Relaxed structures: MgS0.875Te0.125/ZnSe on GaAs(001)

Each layer is strained to the substrate's lattice, and an alloy is one quasirandom cell.

A superlattice of the two layers (Mg24S21Se24Te3Zn24), relaxed in r2SCAN:
96
Lattice="7.9917 0 0 0 7.9917 0 0 0 34.5324" pbc="T T T"
Mg 0.177 3.997 0.68
Mg 3.821 3.996 0.672
Mg 0 7.989 0.871
Mg 4.001 7.987 0.859
S 2.004 4.003 2.286
Te 5.99 4.007 2.261
S 2.006 7.982 2.29
S 5.99 7.983 2.302
Mg 2.019 1.995 3.702
Mg 2.004 5.996 3.735
Mg 5.973 1.851 3.862
Mg 5.989 6.144 3.897
S 0.039 1.978 5.146
S 3.957 1.977 5.219
S 0.04 6.016 5.223
S 3.958 6.015 5.242
Mg 0.023 0.042 6.598
Mg 0.004 3.958 6.566
Mg 3.993 3.989 6.63
Mg 3.977 0.008 6.664
S 1.969 0.043 8.026
S 6.026 0.049 8.015
S 1.968 3.95 8.023
S 6.025 3.953 8.015
Mg 1.844 6.005 9.336
Mg 6.156 5.997 9.353
Mg 1.994 1.978 9.504
Mg 6.001 2.001 9.529
S 0.021 1.969 10.946
S 3.977 1.952 10.943
S 0.018 6.041 10.931
Te 3.987 6.036 10.952
Mg 0.157 4.009 12.287
Mg 7.99 0.01 12.454
Mg 3.827 3.822 12.464
Mg 4.006 0.17 12.632
S 1.956 0.036 13.96
S 6.04 0.03 13.985
S 1.943 3.973 13.965
Te 6.038 3.976 13.976
Mg 1.949 1.999 15.423
Mg 1.987 6.005 15.362
Mg 6.021 1.842 15.607
Mg 5.996 6.159 15.551
S 0.042 1.973 16.945
S 3.941 1.977 16.871
S 0.045 6.022 16.88
S 3.943 6.026 16.855
Zn 3.981 4.008 18.114
Zn 3.946 0 18.17
Zn 0.011 4.017 18.153
Zn 0.034 7.971 18.212
Se 5.981 4.001 19.54
Se 2.007 4.005 19.572
Se 2.003 7.986 19.636
Se 5.976 7.987 19.561
Zn 2 2.019 21.001
Zn 5.985 2.003 20.969
Zn 2.007 5.975 21.022
Zn 5.983 5.988 20.977
Se 4.001 2.002 22.409
Se 7.981 2.003 22.397
Se 4.006 5.986 22.423
Se 7.98 5.986 22.404
Zn 3.999 0.003 23.828
Zn 7.989 0 23.814
Zn 4.001 3.989 23.839
Zn 7.986 3.992 23.826
Se 1.995 3.991 25.243
Se 5.997 3.991 25.247
Se 1.995 7.99 25.239
Se 5.998 7.99 25.243
Zn 1.997 1.994 26.665
Zn 5.999 1.996 26.663
Zn 1.999 5.991 26.662
Zn 5.996 5.989 26.659
Se 4.002 1.999 28.075
Se 7.99 1.998 28.081
Se 4.002 5.984 28.074
Se 7.99 5.983 28.075
Zn 0.002 3.993 29.503
Zn 4.001 3.991 29.503
Zn 4.018 7.988 29.481
Zn 7.973 7.983 29.483
Se 2.001 3.994 30.92
Se 5.998 3.992 30.931
Se 2 7.988 30.855
Se 5.996 7.987 30.919
Zn 2.001 1.959 32.295
Zn 6.001 1.991 32.347
Zn 2.004 6.028 32.299
Zn 5.997 5.992 32.349
Se 0.029 1.947 33.745
Se 3.976 1.947 33.738
Se 0.028 6.043 33.741
Se 3.976 6.041 33.736
